Relaxed structures: amorphous SiO2/HfO2 with an oxide layer of 50% Mo and 50% V

Each slab has the added oxide between SiO2 below and HfO2 above. Learned potentials melted, quenched and relaxed it. DFT then relaxed only its middle, for up to 12 steps.

A slab (Hf24Mo4O118Si24V4), relaxed in r2SCAN:
174
Lattice="10.5 0 0 0 10.5 0 0 0 31" pbc="T T F"
O 10.183 8.895 5.462
O 0.717 1.18 5.685
O 9.416 6.224 5.733
O 10.373 3.712 5.811
O 7.665 4.291 6.082
O 4.187 0.811 6.18
O 5.076 3.48 6.225
Si 9.2 7.764 6.228
Si 0.645 10.102 6.157
O 7.568 8.087 6.281
O 2.205 9.547 6.312
O 2.51 2.918 6.361
Si 9.216 4.729 6.386
Si 0.905 2.618 6.487
O 4.89 8.663 6.635
Si 3.995 2.358 6.754
Si 6.223 4.49 6.83
O 5.842 6.102 6.792
Si 3.746 9.859 6.853
Si 6.169 7.696 7.09
O 10.27 10.38 7.49
O 9.73 7.758 7.762
O 9.373 4.705 8.017
O 0.59 2.769 8.107
O 4.166 2.169 8.374
O 6.368 3.982 8.358
Si 9.988 9.17 8.504
O 3.679 10.112 8.473
O 6.127 0.39 8.655
O 6.428 7.874 8.714
Si 10.389 3.931 9.029
Si 4.596 0.791 9.136
O 0.977 9.071 9.124
O 8.571 9.499 9.181
O 8.185 1.639 9.503
O 1.005 5.026 9.463
Si 7.496 0.171 9.56
Si 5.816 4.249 9.855
O 5.6 5.823 9.973
Si 6.6 7.058 10.116
O 8.137 6.556 10.339
O 9.68 3.476 10.381
O 4.393 3.694 10.407
Si 1.104 8.539 10.647
O 4.597 0.85 10.734
Si 8.307 2.719 10.704
O 7.015 3.695 10.809
O 1.924 7.148 10.787
Si 1.242 5.67 10.924
O 10.049 8.193 10.971
O 7.264 10.389 11.167
Si 9.213 6.934 11.504
O 6.175 7.669 11.578
O 2.176 4.665 11.728
O 10.332 5.792 11.737
O 1.524 9.721 11.669
Si 3.53 3.834 11.787
O 8.464 1.996 12.131
Si 4.465 1.326 12.283
O 3.181 2.319 12.289
Si 8.169 0.435 12.424
O 9.566 10.191 12.588
O 5.657 2.297 12.905
O 4.457 4.577 12.865
O 8.412 7.299 12.858
Si 6.791 7.197 13.029
Si 0.612 10.009 13.007
O 4.509 0.018 13.228
O 6.583 5.669 13.552
O 7.32 0.238 13.791
O 1.114 0.772 13.837
Mo 5.925 3.923 13.88
O 3.336 7.804 13.933
O 0.737 8.611 13.88
O 6.217 8.194 14.166
V 5.844 9.925 14.274
O 7.608 3.329 14.566
Mo 2.151 8.169 15.05
O 5.113 3.846 15.326
O 9.889 2.315 15.617
O 0.749 6.623 15.631
O 2.38 9.829 15.557
Hf 0.978 1.163 15.784
Si 8.617 3.239 15.825
O 5.579 10.338 15.766
O 9.99 9.953 15.904
O 9.157 4.825 15.962
O 2.155 2.548 16.503
O 3.085 7.381 16.602
Mo 10.05 6.163 16.823
O 7.839 2.761 17.2
O 9.289 7.74 17.159
V 9.93 9.583 17.504
O 8.201 0.024 17.697
O 1.095 8.558 17.74
O 0.576 0.503 17.795
O 3.871 9.663 17.89
V 2.815 8.376 17.991
O 0.551 5.371 18.097
Hf 2.521 3.432 18.208
O 4.144 4.549 18.233
O 8.183 5.658 18.161
V 7.749 1.469 18.427
O 6.223 1.65 19.382
O 3.268 2.024 19.409
O 3.105 7.335 19.422
O 9.017 1.7 19.494
O 9.821 9.586 19.458
O 0.895 2.742 19.585
O 6.166 6.858 19.609
O 5.989 9.531 19.598
Hf 4.455 0.176 19.799
Mo 7.748 5.865 19.82
O 2.494 9.885 19.826
Hf 0.81 0.385 19.895
Hf 4.44 5.512 19.95
O 9.481 6.893 19.858
O 2.405 4.777 19.994
O 6.53 4.46 20.209
Hf 0.486 5.437 20.305
O 9.101 4.499 20.449
Hf 6.001 2.729 21.222
Hf 9.701 2.773 21.24
Hf 2.491 3.029 21.225
Hf 6.136 8.364 21.185
Hf 9.518 8.424 21.241
O 4.336 4.007 21.328
Hf 2.614 8.323 21.283
O 0.79 9.401 21.499
O 4.332 9.397 21.468
O 7.847 9.351 21.542
O 4.431 1.475 21.607
O 0.979 6.848 21.604
O 4.283 6.82 21.649
O 7.772 6.763 21.616
O 0.859 1.485 21.675
O 7.843 2.023 21.741
O 0.762 4.092 21.791
O 2.594 2.722 23.338
O 6.093 2.719 23.338
O 9.599 2.724 23.34
O 2.592 7.971 23.336
O 6.096 7.968 23.334
O 9.604 7.973 23.337
O 2.595 0.194 23.538
O 6.093 0.191 23.532
O 9.595 0.194 23.537
O 2.59 5.444 23.535
O 6.092 5.441 23.531
O 9.593 5.444 23.531
Hf 0.845 1.309 23.824
Hf 4.343 1.308 23.823
Hf 7.843 1.306 23.823
Hf 0.842 6.561 23.82
Hf 4.341 6.556 23.817
Hf 7.842 6.556 23.819
Hf 2.589 3.971 24.923
Hf 6.09 3.97 24.923
Hf 9.593 3.973 24.924
Hf 2.594 9.22 24.923
Hf 6.093 9.218 24.921
Hf 9.596 9.222 24.925
O 0.843 2.679 25.296
O 4.341 2.675 25.296
O 7.839 2.675 25.294
O 0.839 5.122 25.35
O 4.342 5.116 25.344
O 7.841 5.117 25.346
O 0.843 7.928 25.297
O 4.344 7.923 25.29
O 7.844 7.925 25.29
O 4.345 10.364 25.348
O 7.842 10.366 25.349
O 0.845 10.37 25.353

A slab (Hf24Mo4O118Si24V4), relaxed in r2SCAN:
174
Lattice="10.5 0 0 0 10.5 0 0 0 30" pbc="T T F"
O 1.71 0.561 5.026
O 2.025 3.406 5.153
O 2.77 6.049 5.415
O 9.518 6.581 5.405
O 8.828 3.955 5.464
O 4.935 7.755 5.528
O 2.35 8.626 5.533
O 10.242 9.147 5.499
Si 1.447 2 5.746
O 10.325 1.927 5.869
Si 1.227 9.735 5.869
O 7.623 1.511 5.974
Si 3.375 7.465 5.984
Si 2.111 4.739 6.129
O 7.717 8.217 6.08
Si 8.882 2.516 6.241
Si 9.522 5.212 6.248
Si 9.323 7.994 6.188
Si 6.15 8.318 6.5
O 0.576 4.932 6.628
O 5.924 9.937 6.592
Si 6.875 0.625 7.14
O 2.175 1.933 7.204
O 3.033 4.495 7.425
O 1.116 10.161 7.458
O 8.635 5.38 7.615
O 3.365 7.484 7.609
O 9.944 7.774 7.694
O 8.842 2.826 7.839
O 5.944 7.46 7.88
O 8.086 10.448 7.985
O 5.98 1.523 8.132
Si 1.67 0.915 8.356
Si 8.258 4.146 8.591
Si 4.543 7.228 8.698
O 6.67 3.954 8.814
Si 3.399 4.405 8.988
O 2.809 0.235 9.255
Si 5.825 2.655 9.28
O 4.295 3.102 9.297
O 4.238 5.761 9.336
Si 10.154 7.973 9.293
O 0.759 1.833 9.356
Si 8.296 10.283 9.557
O 9.656 9.453 9.739
O 2.094 4.114 9.913
O 1.184 7.78 9.873
O 4.577 8.264 9.937
O 8.952 4.28 10.021
O 6.883 9.628 10.07
O 9.207 7.034 10.239
O 8.568 1.18 10.308
Si 1.381 2.785 10.553
O 6.268 2.181 10.77
Si 5.455 9.31 10.795
Si 2.944 0.304 10.87
O 4.53 0.101 11.101
O 2.396 1.763 11.325
Si 7.623 1.689 11.524
Si 1.583 8.064 11.457
O 0.296 3.383 11.595
Si 9.317 4.061 11.573
O 2.117 9.586 11.562
Si 9.323 7.082 11.875
O 8.311 2.965 12.243
O 2.64 7.054 12.205
O 9.214 5.511 12.327
O 0.238 7.742 12.291
O 5.864 8.758 12.256
O 7.481 0.376 12.479
O 8.305 8.151 12.547
Si 7.248 9.305 12.9
O 4.671 6.108 13.691
V 3.029 6.394 13.816
O 2.836 2.321 13.868
O 2.203 4.88 14.236
O 6.228 3.916 14.428
O 0.589 10.296 14.433
O 7.039 9.502 14.512
O 4.099 9.72 14.456
V 2.287 3.235 15.011
O 7.124 6.658 15.005
O 2.747 7.444 15.105
Mo 5.895 5.377 15.201
O 5.43 1.343 15.377
Mo 5.472 9.993 15.365
O 0.804 2.41 15.551
Mo 0.576 0.565 15.925
O 4.264 5.582 16.155
O 3.426 2.758 16.314
O 5.452 8.283 16.321
O 9.502 0.261 16.654
O 6.629 5.193 16.936
O 1.931 10.403 16.906
V 4.684 1.832 17.047
Hf 3.715 7.308 17.038
O 8.858 8.224 17.12
O 5.239 0.036 17.217
Hf 7.2 7.267 17.161
O 1.812 4.379 17.342
O 5.699 2.909 17.683
O 5.096 6.721 18.442
O 2.525 6.602 18.502
Hf 9.058 9.679 18.506
O 3.743 8.93 18.637
O 3.865 1.283 18.744
O 7.014 8.723 18.677
O 0.473 8.787 18.734
O 0.26 0.768 18.893
Hf 5.842 4.822 18.942
O 7.657 6.168 18.931
O 7.391 0.651 18.956
O 10.482 3.628 18.952
O 7.766 3.724 19.003
Mo 1.793 4.799 18.974
O 0.136 5.905 19.08
Hf 1.987 10.086 19.101
O 3.78 4.334 19.18
Hf 5.549 10.086 19.232
V 9.139 4.657 19.66
Hf 3.791 7.352 20.247
O 1.943 3.402 20.342
Hf 0.394 7.507 20.342
O 9.034 8.541 20.305
Hf 0.27 2.07 20.379
Hf 7.393 2.09 20.369
Hf 3.852 2.519 20.401
O 5.705 3.342 20.428
Hf 7.24 7.495 20.427
O 2.145 8.632 20.594
O 5.455 8.614 20.638
O 2.108 0.906 20.755
O 5.553 0.889 20.813
O 5.638 6.024 20.789
O 2.11 6.061 20.835
O 9.084 0.954 20.898
O 9.059 6.032 20.895
O 9.132 3.5 20.956
O 0.329 2.005 22.487
O 3.835 2.002 22.493
O 7.335 2.009 22.498
O 3.844 7.25 22.488
O 0.334 7.251 22.483
O 7.35 7.257 22.492
O 0.339 4.723 22.685
O 3.84 4.723 22.689
O 7.339 4.729 22.695
O 0.337 9.978 22.677
O 3.842 9.975 22.68
O 7.34 9.979 22.688
Hf 2.088 0.59 22.966
Hf 5.59 0.593 22.979
Hf 9.088 0.597 22.972
Hf 2.089 5.836 22.97
Hf 5.59 5.841 22.977
Hf 9.092 5.844 22.974
Hf 0.336 3.253 24.076
Hf 3.836 3.252 24.081
Hf 7.337 3.259 24.085
Hf 0.34 8.505 24.067
Hf 3.842 8.504 24.071
Hf 7.345 8.506 24.077
O 2.081 1.956 24.441
O 2.09 7.208 24.436
O 5.595 7.209 24.447
O 9.1 7.213 24.449
O 5.583 1.959 24.454
O 9.088 1.963 24.45
O 2.087 4.399 24.504
O 5.584 4.402 24.509
O 9.089 4.407 24.506
O 2.091 9.65 24.491
O 5.59 9.65 24.501
O 9.093 9.656 24.499

A slab (Hf24Mo4O118Si24V4), relaxed in r2SCAN:
174
Lattice="10.5 0 0 0 10.5 0 0 0 31" pbc="T T F"
O 8.546 9.016 5.47
O 9.991 1.163 5.667
O 8.214 6.169 5.699
O 1.482 3.083 6.095
O 9.409 3.753 6.112
Si 7.879 7.685 6.233
Si 9.007 10.452 6.221
O 6.736 4.058 6.295
O 7.59 0.715 6.438
O 2.165 5.665 6.379
O 6.249 7.796 6.388
Si 10.462 2.546 6.456
Si 8.198 4.75 6.542
O 4.088 3.887 6.716
O 3.49 7.952 6.682
Si 2.477 4.132 6.863
O 5.176 10.099 6.904
Si 4.969 8.501 7.126
Si 5.566 3.624 7.344
Si 2.273 7.023 7.277
O 0.841 7.789 7.326
Si 6.334 0.602 7.456
O 9.816 9.944 7.546
O 5.664 2.043 7.657
O 8.616 7.689 7.671
O 10.492 2.224 8.038
Si 10.016 8.405 8.047
O 8.33 4.993 8.159
O 2.137 4.033 8.448
O 5.89 4.426 8.743
O 4.992 8.235 8.715
O 6.987 0.029 8.821
O 2.608 6.528 8.802
Si 7.31 4.896 9.423
O 0.995 0.383 9.645
Si 0.062 1.687 9.551
Si 2.43 5.153 9.593
O 10.22 8.03 9.59
O 9.041 1.354 9.917
O 2.644 8.956 9.853
Si 7.84 0.323 10.148
Si 4.23 8.624 10.093
O 7.29 6.264 10.301
O 3.746 4.764 10.426
O 7.588 3.735 10.564
O 0.647 2.66 10.721
O 1.229 5.15 10.72
Si 1.722 9.95 10.745
O 8.439 9.47 10.773
O 4.351 7.253 10.934
Si 9.698 8.504 11.037
O 4.811 9.762 11.083
O 6.868 0.959 11.232
O 0.53 9.215 11.644
O 2.681 0.254 11.743
Si 1.165 3.833 11.681
Si 7.62 6.559 11.883
Si 3.986 4.529 12.008
O 9.065 7.32 11.971
O 5.382 3.742 12.104
Si 7.009 3.766 12.102
O 2.624 3.692 12.432
Si 4.777 7.306 12.483
O 6.412 7.379 12.582
Si 4.01 10.183 12.618
O 7.66 5.14 12.693
Si 6.747 1.032 12.819
O 0.108 3.94 12.951
O 4.166 5.851 12.966
O 7.34 2.535 13.115
O 5.234 0.671 13.205
O 4.156 8.606 13.207
O 7.813 0.024 13.602
O 2.968 0.107 14.034
V 0.337 3.809 14.679
O 0.005 10.124 14.802
O 2.569 7.384 14.881
V 8.793 10.316 15.038
O 1.112 2.351 15.114
O 1.332 5.065 15.198
Hf 1.769 0.454 15.366
O 9.412 4.023 15.591
O 10.456 7.229 15.814
O 8.554 1.06 15.976
O 4.086 3.428 16.047
O 8.221 8.826 15.987
Mo 1.746 6.763 16.164
O 4.604 7.845 16.627
O 3.362 10.289 16.627
V 9.1 7.637 16.83
O 8.184 6.23 17.123
O 2.811 5.507 17.215
O 1.968 8.119 17.412
O 0.923 0.215 17.544
Mo 3.777 4.006 17.583
Hf 9.058 4.363 17.582
Mo 4.147 9.1 17.652
O 10.066 2.551 17.88
O 2.263 2.571 17.968
O 0.194 5.336 18.072
O 5.271 4.897 18.165
O 9.865 8.293 18.195
O 5.674 9.915 18.165
O 4.88 2.206 18.308
O 7.484 2.775 18.252
V 0.853 1.694 18.44
Hf 1.038 9.152 19.191
Mo 6.288 2.067 19.304
O 2.998 9.909 19.318
O 8.117 4.799 19.406
O 4.809 7.73 19.36
O 2.977 4.337 19.545
O 7.671 0.447 19.59
Hf 6.324 5.848 19.718
Hf 1.19 5.353 19.827
O 1.862 7.368 19.843
O 7.415 7.591 19.756
O 0.402 0.789 19.972
Hf 6.242 9.309 20.059
O 5.839 3.506 20.414
O 0.213 3.64 20.355
O 5.406 0.796 20.531
O 10.092 9.045 20.705
Hf 9.046 0.419 21.023
O 10.169 6.025 21.047
Hf 9.007 4.166 21.142
Hf 3.55 7.518 21.061
Hf 3.548 0.291 21.154
Hf 3.91 4.051 21.237
O 4.956 5.87 21.154
Hf 8.877 7.511 21.196
O 8.24 2.269 21.494
O 4.855 9.107 21.479
O 2.947 2.219 21.561
O 2.489 5.623 21.664
O 7.632 5.772 21.664
O 2.337 9.226 21.699
O 7.727 9.344 21.652
O 3.679 0.49 23.286
O 8.931 0.493 23.295
O 3.678 3.994 23.288
O 8.928 3.996 23.295
O 3.68 7.493 23.286
O 8.931 7.492 23.293
O 1.151 0.498 23.486
O 6.404 0.5 23.485
O 1.15 3.997 23.483
O 6.403 3.999 23.486
O 1.153 7.496 23.485
O 6.404 7.499 23.488
Hf 2.266 2.248 23.77
Hf 7.518 2.248 23.777
Hf 2.267 5.747 23.771
Hf 7.518 5.748 23.779
Hf 2.268 9.247 23.771
Hf 7.519 9.248 23.779
Hf 4.93 0.496 24.871
Hf 10.183 0.497 24.878
Hf 4.931 3.997 24.872
Hf 10.183 3.997 24.877
Hf 4.931 7.497 24.873
Hf 10.183 7.496 24.877
O 3.636 2.245 25.241
O 3.638 5.748 25.242
O 3.637 9.245 25.244
O 0.829 2.248 25.299
O 6.077 2.248 25.299
O 8.887 2.248 25.25
O 0.831 5.746 25.297
O 6.078 5.747 25.3
O 8.888 5.749 25.253
O 0.83 9.248 25.298
O 6.077 9.249 25.299
O 8.889 9.244 25.252

A slab (Hf24Mo4O118Si24V4), relaxed in r2SCAN:
174
Lattice="10.5 0 0 0 10.5 0 0 0 31" pbc="T T F"
O 1.194 2.421 5.425
O 9.444 0.815 5.784
O 3.773 2.955 5.85
O 1.853 4.984 5.807
O 1.628 7.661 5.902
Si 2.246 3.444 6.142
O 3.962 6.274 6.129
O 5.391 8.342 6.059
O 7.312 9.922 6.083
O 5.031 0.62 6.199
Si 0.433 1.247 6.246
O 1.341 10.381 6.203
O 9.752 8.802 6.373
Si 2.404 6.354 6.497
O 6.418 5.698 6.63
Si 0.856 8.887 6.641
Si 8.786 10.09 6.636
Si 5.823 9.786 6.672
Si 4.861 2.137 6.757
O 6.269 3.005 6.769
Si 5.295 6.881 6.772
Si 6.443 4.4 7.622
O 0.125 1.775 7.75
O 2.088 3.343 7.741
O 2.34 6.485 8.126
O 1.108 8.76 8.238
O 4.353 1.982 8.308
O 5.719 9.681 8.301
O 8.699 10.322 8.251
O 5.27 7.155 8.374
O 5.158 4.375 8.617
Si 0.986 2.712 8.73
O 7.704 4.504 8.653
Si 1.553 7.498 9.14
Si 5.941 8.342 9.23
Si 4.441 3.164 9.416
O 0.121 3.906 9.377
O 7.573 8.185 9.361
O 0.304 6.62 9.646
Si 8.419 9.564 9.644
O 1.573 1.716 9.84
O 3.104 3.856 9.998
Si 7.715 4.602 10.287
Si 0.072 5.199 10.355
O 2.38 8.062 10.403
O 9.791 9.37 10.483
O 7.435 10.402 10.641
O 5.196 2.563 10.748
O 5.247 8.338 10.667
O 6.342 5.292 10.874
O 9.039 5.315 10.862
O 7.707 3.131 10.98
Si 1.741 1.348 11.398
O 2.708 0.049 11.455
Si 2.611 4.128 11.518
O 1.227 4.977 11.488
Si 6.417 2.649 11.816
Si 2.399 8.974 11.756
O 0.29 0.907 11.972
Si 10.188 9.893 11.987
O 2.333 2.659 12.165
O 3.816 5.011 12.156
Si 5.415 5.278 12.223
Si 5.182 8.229 12.289
Si 7.328 10.356 12.273
O 0.914 8.918 12.454
O 6.808 1.344 12.632
O 3.622 8.445 12.673
O 5.637 6.754 12.809
O 6.236 9.316 12.832
O 8.805 9.955 12.838
O 5.954 3.842 12.968
O 5.617 1.804 14.823
O 3.432 3.327 14.791
V 5.097 3.286 14.938
O 5.035 5.362 15.137
O 5.212 8.192 15.287
O 3.098 0.303 15.512
O 7.423 6.558 15.796
O 1.401 5.315 16.052
Mo 5.685 6.815 16.128
Hf 3.252 4.673 16.481
O 8.532 9.008 16.606
O 4.969 3.462 16.798
O 9.695 6.436 17.034
Mo 3.534 10.425 17.098
O 4.161 6.235 17.336
V 8.235 7.613 17.259
O 3.466 8.681 17.383
O 7.573 2.337 17.459
O 10.037 3.861 17.524
O 5.125 0.668 17.597
Mo 0.521 5.474 17.66
O 6.406 7.49 17.84
O 10.047 1.21 17.857
O 2.348 4.181 18.145
O 2.361 0.664 18.226
V 9.153 2.474 18.152
Hf 5.766 2.421 18.341
O 1.506 6.866 18.276
O 8.614 7.668 18.946
O 7.977 0.088 19.024
Hf 3.348 7.286 18.999
O 6.749 4.126 19.356
O 4.107 2.705 19.665
O 0.347 5.046 19.703
O 5.09 6.598 19.944
O 8.929 2.781 19.953
O 0.509 9.512 19.985
Hf 6.954 7.441 20.091
O 3.278 9.017 20.056
Hf 2.012 0.213 20.194
O 6.371 1.672 20.215
O 1.218 2.15 20.245
Hf 2.364 3.883 20.192
O 5.972 9.276 20.155
O 2.787 5.858 20.4
Mo 7.385 0.057 20.595
V 7.643 4.1 20.79
O 8.17 5.796 20.844
O 8.178 8.803 21.191
Hf 10.219 5.536 21.546
O 3.59 0.561 21.568
O 8.845 0.633 21.634
Hf 4.836 2.174 21.586
Hf 10.227 2.23 21.624
Hf 4.58 9.177 21.729
Hf 10.092 9.224 21.659
O 3.717 3.899 21.834
Hf 4.361 5.963 21.788
O 6.357 3.842 21.974
O 0.36 7.384 22.004
O 0.87 0.406 22.129
O 8.994 3.846 22.068
O 1.007 3.989 22.056
O 6.078 7.382 22.088
O 6.081 0.347 22.2
O 3.478 7.594 22.294
O 5.007 2.183 23.784
O 10.257 2.185 23.783
O 5.006 5.686 23.783
O 10.256 5.686 23.781
O 5.005 9.184 23.782
O 10.256 9.187 23.781
O 2.285 2.178 23.979
O 7.534 2.179 23.98
O 2.284 5.676 23.978
O 7.535 5.677 23.981
O 2.284 9.178 23.978
O 7.534 9.178 23.978
Hf 1.171 0.428 24.267
Hf 6.421 0.427 24.266
Hf 1.172 3.928 24.267
Hf 6.422 3.929 24.268
Hf 1.172 7.428 24.265
Hf 6.422 7.428 24.267
Hf 3.757 2.177 25.369
Hf 9.008 2.178 25.368
Hf 3.757 5.677 25.368
Hf 9.008 5.678 25.367
Hf 3.757 9.176 25.366
Hf 9.007 9.178 25.367
O 5.053 0.429 25.739
O 10.303 0.432 25.74
O 5.052 3.932 25.739
O 10.303 3.933 25.737
O 5.053 7.432 25.74
O 10.303 7.433 25.737
O 2.612 0.427 25.793
O 7.862 0.428 25.791
O 2.611 3.926 25.793
O 7.862 3.928 25.795
O 2.612 7.426 25.791
O 7.863 7.427 25.792

A slab (Hf24Mo4O118Si24V4), relaxed in r2SCAN:
174
Lattice="10.5 0 0 0 10.5 0 0 0 30" pbc="T T F"
O 4.05 3.231 5.027
O 6.595 4.036 5.099
O 1.349 4.02 5.279
O 7.47 6.649 5.29
O 6.12 1.372 5.436
O 5.039 7.69 5.445
O 3.249 5.728 5.51
Si 5.555 2.891 5.612
O 6.96 9.418 5.647
O 9.084 4.483 5.698
Si 2.902 4.169 5.759
Si 7.578 5.099 5.864
Si 6.583 7.89 5.926
O 8.576 0.774 6.118
Si 0.034 3.964 6.264
Si 3.808 7.034 6.274
Si 7.029 0.372 6.372
O 2.605 8.134 6.383
O 0.534 10.145 6.616
O 0.008 2.388 6.652
Si 9.966 0.881 6.928
O 5.448 2.96 7.218
Si 1.488 8.949 7.269
O 2.979 3.756 7.351
O 6.995 5.216 7.399
O 0.316 5.029 7.455
O 4.504 6.445 7.648
O 6.71 7.757 7.551
O 0.514 7.755 7.825
O 6.599 0.377 7.997
Si 6.077 6.374 8.117
Si 4.164 3.02 8.175
O 2.411 9.719 8.355
O 9.461 0.794 8.458
Si 0.559 6.25 8.466
O 3.743 1.508 8.583
O 1.989 5.883 9.196
Si 2.626 0.557 9.266
O 1.263 1.427 9.383
O 4.446 3.9 9.476
Si 6.707 0.215 9.577
O 6.13 6.027 9.683
O 9.961 6.221 9.682
Si 10.308 0.922 9.844
O 7.856 9.624 9.921
O 6.866 1.74 10.167
O 5.402 10.094 10.301
Si 5.13 4.997 10.443
O 10.372 9.921 10.477
O 3.003 0.21 10.801
Si 2.346 5.887 10.783
O 9.649 1.838 11.015
O 3.942 5.962 10.994
Si 8.949 9.391 11.079
Si 10.205 6.713 11.216
O 1.32 7.061 11.335
Si 4.464 0.173 11.489
Si 6.319 2.481 11.532
O 5.979 4.07 11.461
O 9.163 7.879 11.547
O 1.911 4.586 11.723
O 4.978 1.655 11.934
O 9.981 5.543 12.344
O 8.501 10.335 12.313
Si 8.862 1.413 12.403
O 7.538 2.314 12.583
O 4.48 9.746 12.795
V 0.933 4.959 13.166
O 4.242 7.046 13.483
O 9.778 1.559 13.692
O 1.573 6.135 14.038
O 2.244 8.93 13.96
O 7.75 6.025 14.062
Mo 4.034 8.542 14.176
O 0.415 3.769 14.329
O 9.91 7.586 14.508
O 1.599 1.576 14.849
Si 0.116 2.254 14.846
O 5.739 8.843 15.03
Mo 8.755 6.483 15.312
O 4.18 2.778 15.518
O 7.245 2.745 15.636
Hf 1.175 8.243 15.555
Mo 3.048 1.634 16.013
O 3.315 8 15.963
O 0.222 9.822 16.143
O 3.816 0.044 16.216
O 9.054 4.826 16.15
O 9.864 2.146 16.287
O 7.689 7.556 16.328
Si 6.777 8.961 16.264
O 7.864 10.127 16.27
O 0.292 6.668 16.633
Mo 8.003 3.431 16.95
Hf 9.467 0.31 17.291
O 6.782 4.516 17.536
O 2.349 2.077 17.551
O 5.9 8.937 17.64
O 1.687 8.396 17.823
Hf 3.801 8.915 17.763
O 7.83 1.828 18.157
O 1.814 5.344 18.182
V 0.885 6.937 18.245
O 0.362 0.499 18.863
O 4.058 7.381 18.896
O 8.704 9.873 18.991
O 8.828 3.926 19.072
O 7.077 6.878 19.074
O 9.874 7.079 19.095
O 3.376 10.459 19.145
O 0.842 3.396 19.445
O 6.16 0.144 19.497
O 6.119 3.198 19.512
O 3.203 3.501 19.507
Hf 1.909 1.609 19.578
Hf 7.21 5.077 19.631
Hf 7.168 8.693 19.586
V 6.915 1.651 19.808
V 1.89 4.806 19.827
O 1.693 6.753 20.026
Hf 9.863 10.359 20.693
Hf 9.781 3.439 20.79
O 5.542 5.289 20.825
Hf 4.239 7.05 20.793
Hf 4.589 3.477 20.93
O 5.645 8.602 20.904
Hf 4.451 10.368 20.892
O 8.259 1.654 20.986
O 0.354 1.622 21.102
O 0.499 5.046 21.139
Hf 10.36 7.101 21.058
O 0.566 8.912 21.092
O 5.632 1.665 21.241
O 8.447 8.619 21.227
O 3.094 1.559 21.28
O 8.36 5.078 21.307
O 3.106 5.153 21.286
O 3.216 8.726 21.39
O 4.236 3.411 22.966
O 9.485 3.412 22.961
O 4.234 6.909 22.959
O 9.483 6.91 22.954
O 4.239 10.415 22.965
O 9.487 10.415 22.959
O 1.702 6.912 23.149
O 6.953 6.911 23.148
O 1.706 3.412 23.16
O 6.955 3.409 23.158
O 1.709 10.414 23.159
O 6.956 10.41 23.156
Hf 2.822 1.663 23.45
Hf 8.071 1.661 23.443
Hf 2.819 5.163 23.444
Hf 8.069 5.161 23.437
Hf 2.82 8.661 23.441
Hf 8.069 8.66 23.436
Hf 0.231 3.412 24.549
Hf 0.231 6.911 24.541
Hf 5.483 6.909 24.544
Hf 0.233 10.41 24.546
Hf 5.483 3.41 24.551
Hf 5.484 10.408 24.55
O 4.185 1.664 24.929
O 9.434 1.663 24.921
O 4.184 5.164 24.921
O 9.432 5.166 24.917
O 4.186 8.659 24.916
O 9.435 8.662 24.911
O 1.376 1.662 24.973
O 6.628 1.658 24.97
O 1.375 5.164 24.967
O 6.628 5.162 24.965
O 1.377 8.658 24.966
O 6.629 8.657 24.966
